Relaxed structures from a DFT study of an adlayer of cod on Pt(111)

They can include metastable forms and reference structures, such as a clean host or a free molecule. Learned potentials proposed many of the starting structures, and made any amorphous part.

A slab (C64H96Pt100), relaxed in rev-vdW-DF2 with the first 50 atoms held:
260
Lattice="13.9799 0 0 -6.99 12.107 0 0 0 27.5" pbc="T T F"
Pt 0 0 6
Pt 2.796 0 6
Pt 5.592 0 6
Pt 8.388 0 6
Pt 11.184 0 6
Pt -1.398 2.421 6
Pt 1.398 2.421 6
Pt 4.194 2.421 6
Pt 6.99 2.421 6
Pt 9.786 2.421 6
Pt -2.796 4.843 6
Pt 0 4.843 6
Pt 2.796 4.843 6
Pt 5.592 4.843 6
Pt 8.388 4.843 6
Pt -4.194 7.264 6
Pt -1.398 7.264 6
Pt 1.398 7.264 6
Pt 4.194 7.264 6
Pt 6.99 7.264 6
Pt -5.592 9.686 6
Pt -2.796 9.686 6
Pt 0 9.686 6
Pt 2.796 9.686 6
Pt 5.592 9.686 6
Pt 0 1.614 8.283
Pt 2.796 1.614 8.283
Pt 5.592 1.614 8.283
Pt 8.388 1.614 8.283
Pt 11.184 1.614 8.283
Pt -1.398 4.036 8.283
Pt 1.398 4.036 8.283
Pt 4.194 4.036 8.283
Pt 6.99 4.036 8.283
Pt 9.786 4.036 8.283
Pt -2.796 6.457 8.283
Pt 0 6.457 8.283
Pt 2.796 6.457 8.283
Pt 5.592 6.457 8.283
Pt 8.388 6.457 8.283
Pt -4.194 8.878 8.283
Pt -1.398 8.878 8.283
Pt 1.398 8.878 8.283
Pt 4.194 8.878 8.283
Pt 6.99 8.878 8.283
Pt -5.592 11.3 8.283
Pt -2.796 11.3 8.283
Pt 0 11.3 8.283
Pt 2.796 11.3 8.283
Pt 5.592 11.3 8.283
Pt 1.335 0.756 10.504
Pt 4.171 0.832 10.493
Pt 7.01 0.808 10.504
Pt -0.073 3.199 10.504
Pt 8.453 3.194 10.528
Pt 2.801 3.253 10.494
Pt 5.583 3.301 10.534
Pt 9.822 5.622 10.531
Pt 7.006 5.696 10.52
Pt 2.808 8.091 10.543
Pt -4.224 10.441 10.546
Pt -1.431 10.465 10.502
Pt 1.402 10.524 10.525
Pt -1.409 5.619 10.557
Pt 1.461 5.636 10.589
Pt 4.217 5.715 10.623
Pt -2.752 8.033 10.568
Pt 0.01 7.998 10.574
Pt 5.555 8.14 10.636
Pt 8.347 8.118 10.584
Pt 4.239 10.538 10.592
Pt 9.847 0.789 10.679
Pt 12.571 0.771 10.684
Pt 11.164 3.173 10.724
Pt 6.998 10.502 10.786
Pt 1.399 2.405 12.644
Pt 6.936 2.49 12.688
Pt 0.046 4.797 12.742
Pt 8.429 4.836 12.746
Pt 9.764 7.259 12.734
Pt -0.037 9.662 12.726
Pt -4.215 12.102 12.715
Pt -1.444 12.082 12.718
Pt 4.187 2.359 12.821
Pt 2.778 9.746 12.75
Pt 8.273 0.023 12.921
Pt 5.663 4.968 12.914
Pt 1.44 7.297 12.892
Pt 6.986 7.346 12.865
Pt -2.78 9.639 12.857
Pt 12.556 2.391 13.018
Pt 2.882 4.721 12.967
Pt 11.178 4.833 13.023
Pt -1.323 7.142 13.102
Pt 4.115 7.369 13.089
Pt 5.606 9.781 13.129
Pt -0.001 0.061 13.234
Pt 9.694 2.358 13.259
Pt -5.536 9.783 13.289
Pt 4.109 12.057 13.3
H 1.139 1.581 14.745
H 7.682 2.512 14.712
C 8.061 0.505 14.942
C 4.058 2.686 14.87
C 3.239 3.922 14.943
C 5.994 5.555 14.921
C 6.623 6.884 14.872
C 1.854 7.496 14.947
C -3.163 9.457 14.862
C -0.83 2.267 15.044
C -2.389 5.242 15.045
H 5.869 7.648 15.031
H -3.362 8.382 14.965
H 1.785 9.62 15.044
C 0.178 1.182 15.111
C 8.548 1.905 15.055
H 5.11 2.917 15.058
H -0.325 3.241 15.145
H 1.189 4.445 15.139
H 3.331 6.085 15.14
H 8.621 6.443 15.106
C -1.651 6.521 15.142
H -4.351 11.223 15.109
H -0.922 11.817 15.103
H 1.259 6.615 15.173
C 3.259 7.162 15.172
H 0.244 8.823 15.158
H 4.281 9.337 15.178
C -4.455 10.127 15.151
C 5.09 10.056 15.15
H 6.625 3.555 15.27
H -1.675 4.446 15.251
H 4.975 5.682 15.271
H -1.113 9.913 15.35
C 4.552 11.416 15.319
H 1.753 11.861 15.305
H 4.188 0.627 15.371
H 11.196 1.548 15.425
H 3.864 4.693 15.383
H -2.318 7.329 15.428
H 8.265 8.086 15.397
H 12.344 0.003 15.524
H 9.584 4.654 15.474
C 1.277 8.761 15.528
H 1.555 2.828 15.625
C 7.9 7.083 15.622
C 6.733 0.378 15.673
H 2.607 1.28 15.659
H 6.241 1.358 15.672
C 3.666 1.521 15.743
C 1.935 3.84 15.677
C 6.709 4.532 15.749
H 7.774 4.768 15.73
H 0.144 5.606 15.748
H 11.441 3.197 15.785
H 6.694 8.843 15.77
H 6.996 10.523 15.831
C 11.912 2.228 15.893
H 10.038 6.288 15.942
C -2.086 9.887 15.852
C 10.368 5.251 15.955
C 6.25 9.776 16.081
H 2.669 10.829 16.054
H -2.309 10.921 16.141
C -0.552 6.34 16.166
H -5.769 11.873 16.247
H -0.02 7.266 16.335
H 10.086 0.384 16.43
C 8.918 2.49 16.441
H 9.956 2.779 16.38
H 4.979 7.615 16.387
C 3.483 11.474 16.396
C 0.436 0.496 16.451
H 8.39 3.434 16.506
C 3.89 7.681 16.453
H 3.653 8.732 16.588
C -4.796 9.687 16.593
H 8.144 9.459 16.703
H -4.291 8.739 16.776
H 6.578 12.024 16.801
H 5.063 4.097 17.002
H -2.656 8.139 17.039
H 5.22 1.839 17.143
C 1.925 4.308 17.12
C 6.123 4.343 17.145
H 1.959 5.404 17.125
C -1.984 9.001 17.121
C 1.287 9.025 17.063
C -0.093 11.941 17.129
C 4.131 1.705 17.194
H 8.598 5.891 17.228
C 8.003 6.793 17.154
H -0.999 8.544 17.156
H 0.938 11.576 17.22
H 1.83 1.887 17.332
H 2.143 9.65 17.282
H 0.434 9.67 17.252
H -0.74 11.073 17.252
H -4.23 11.656 17.293
H 12.22 0.79 17.42
C 11.974 1.845 17.374
H -1.122 4.678 17.406
H 0.92 4.07 17.502
C 10.447 4.832 17.458
H 6.542 3.423 17.59
H 11.134 3.991 17.578
C -0.873 5.737 17.56
H 8.634 7.571 17.598
C 6.13 9.616 17.644
H 4.03 0.737 17.71
C 0.963 1.318 17.651
H 9.464 4.447 17.749
H 3.824 5.901 17.683
C -4.447 10.673 17.728
H 10.957 1.898 17.754
C 3.581 6.967 17.778
H 9.273 0.895 17.916
C 8.786 1.874 17.87
H 5.314 8.918 17.862
H 7.031 9.071 17.945
H 3.71 9.908 17.904
C 3.683 11.005 17.887
H 0.085 5.747 18.088
C 6.884 6.544 18.121
C 1.27 7.969 18.124
C 3.699 2.746 18.184
C 2.876 3.8 18.152
C 6.167 5.421 18.165
C 6.648 0.731 18.3
H -5.359 10.826 18.319
H 1.395 0.589 18.354
C -1.138 2.53 18.372
C -3.149 5.899 18.433
C 2.258 7.129 18.44
C -2.25 9.66 18.44
H 2.746 11.274 18.403
C 0.149 2.226 18.505
H 9.407 2.537 18.493
C -1.892 6.339 18.462
H 4.335 7.331 18.501
C 7.491 1.718 18.603
C 5.996 10.774 18.588
C -3.352 10.363 18.703
C 4.84 11.427 18.724
H 0.387 7.958 18.77
H 5.775 0.534 18.927
H 6.774 7.251 18.949
H 5.5 5.258 19.019
H 4.241 2.609 19.131
H -1.594 3.226 19.085
H 2.819 4.371 19.088
H 10.073 6.295 19.115
H -1.589 7.107 19.179
H -1.505 9.533 19.235
H 6.846 11.041 19.222
H 0.726 2.682 19.319
H 2.113 6.492 19.322
H 11.716 0.12 19.46
H 7.313 2.357 19.474
H -3.472 10.807 19.698
